Relaxed structures: Ti2Ni2Sn

One point defect at a time was put into Ti2Ni2Sn: Ti vacancy (7-fold site); Sn vacancy. The perfect cell has 40 atoms. Its lattice was held, and the atoms relaxed.

Ti2Ni2Sn (P42/mnm), relaxed in PBEsol:
{"group": "P4_2/mnm", "cell": {"a": 6.735, "c": 6.362}, "sites": [["Ni", "8j", 0.1277, 0.8723, 0.2944], ["Sn", "4d", 0, 0.5, 0.25], ["Ti", "4f", 0.1449, 0.1449, 0], ["Ti", "4g", 0.1843, 0.1843, 0.5]]}

A neutral Ti vacancy (7-fold site) in Ti2Ni2Sn (P42/mnm), 40-atom cell, relaxed in r2SCAN:
{"group": "Imm2", "cell": {"a": 9.569, "b": 12.826, "c": 9.569}, "sites": [["Ni", "4d", 0, 0.1015, 0.3696], ["Ni", "4d", 0, 0.1064, 0.6254], ["Ni", "4d", 0, 0.3957, 0.6287], ["Ni", "4d", 0, 0.3963, 0.3731], ["Ni", "8e", 0.1271, 0.3552, 0.0006], ["Ni", "8e", 0.1296, 0.1478, 0.0014], ["Sn", "8e", 0.246, 0.1232, 0.7515], ["Sn", "8e", 0.2496, 0.1252, 0.2502], ["Ti", "2a", 0, 0, 0.1324], ["Ti", "2b", 0, 0.5, 0.1496], ["Ti", "2b", 0, 0.5, 0.8528], ["Ti", "4c", 0.1807, 0.5, 0.5008], ["Ti", "4c", 0.1833, 0, 0.5002], ["Ti", "4d", 0, 0.2481, 0.8197], ["Ti", "4d", 0, 0.25, 0.1831], ["Ti", "8e", 0.1473, 0.249, 0.4985]]}

A neutral Ti vacancy (7-fold site) in Ti2Ni2Sn (P42/mnm), 40-atom cell, relaxed in PBEsol:
{"group": "Imm2", "cell": {"a": 9.525, "b": 12.724, "c": 9.525}, "sites": [["Ni", "4d", 0, 0.1016, 0.3701], ["Ni", "4d", 0, 0.1056, 0.6259], ["Ni", "4d", 0, 0.3959, 0.6286], ["Ni", "4d", 0, 0.3961, 0.3732], ["Ni", "8e", 0.1269, 0.3548, 0.0006], ["Ni", "8e", 0.1292, 0.1473, 0.001], ["Sn", "8e", 0.2462, 0.1232, 0.7514], ["Sn", "8e", 0.2496, 0.1252, 0.2502], ["Ti", "2a", 0, 0, 0.1323], ["Ti", "2b", 0, 0.5, 0.149], ["Ti", "2b", 0, 0.5, 0.8534], ["Ti", "4c", 0.1818, 0.5, 0.5008], ["Ti", "4c", 0.1849, 0, 0.5004], ["Ti", "4d", 0, 0.2482, 0.8176], ["Ti", "4d", 0, 0.2498, 0.1842], ["Ti", "8e", 0.1469, 0.249, 0.4989]]}

A neutral Sn vacancy in Ti2Ni2Sn (P42/mnm), 40-atom cell, relaxed in r2SCAN:
{"group": "I-4", "cell": {"a": 9.569, "c": 12.826}, "sites": [["Ni", "8g", 0.1203, 0.7493, 0.5216], ["Ni", "8g", 0.1216, 0.7514, 0.2268], ["Ni", "8g", 0.1228, 0.7489, 0.7272], ["Ni", "8g", 0.1232, 0.7521, 0.0211], ["Sn", "2b", 0, 0, 0.5], ["Sn", "2c", 0, 0.5, 0.25], ["Sn", "2d", 0, 0.5, 0.75], ["Sn", "4e", 0, 0, 0.2449], ["Sn", "4f", 0, 0.5, 0.5001], ["Ti", "8g", 0.0649, 0.2477, 0.8787], ["Ti", "8g", 0.0694, 0.2494, 0.375], ["Ti", "8g", 0.1031, 0.251, 0.1244], ["Ti", "8g", 0.1054, 0.2496, 0.6252]]}

A neutral Sn vacancy in Ti2Ni2Sn (P42/mnm), 40-atom cell, relaxed in PBEsol:
{"group": "I-4", "cell": {"a": 9.525, "c": 12.724}, "sites": [["Ni", "8g", 0.1206, 0.7492, 0.5216], ["Ni", "8g", 0.1219, 0.7512, 0.227], ["Ni", "8g", 0.1228, 0.7489, 0.7272], ["Ni", "8g", 0.1232, 0.7522, 0.0213], ["Sn", "2b", 0, 0, 0.5], ["Sn", "2c", 0, 0.5, 0.25], ["Sn", "2d", 0, 0.5, 0.75], ["Sn", "4e", 0, 0, 0.244], ["Sn", "4f", 0, 0.5, 0.5001], ["Ti", "8g", 0.0635, 0.2476, 0.8787], ["Ti", "8g", 0.068, 0.2493, 0.375], ["Ti", "8g", 0.1036, 0.2508, 0.1245], ["Ti", "8g", 0.1058, 0.2496, 0.6253]]}
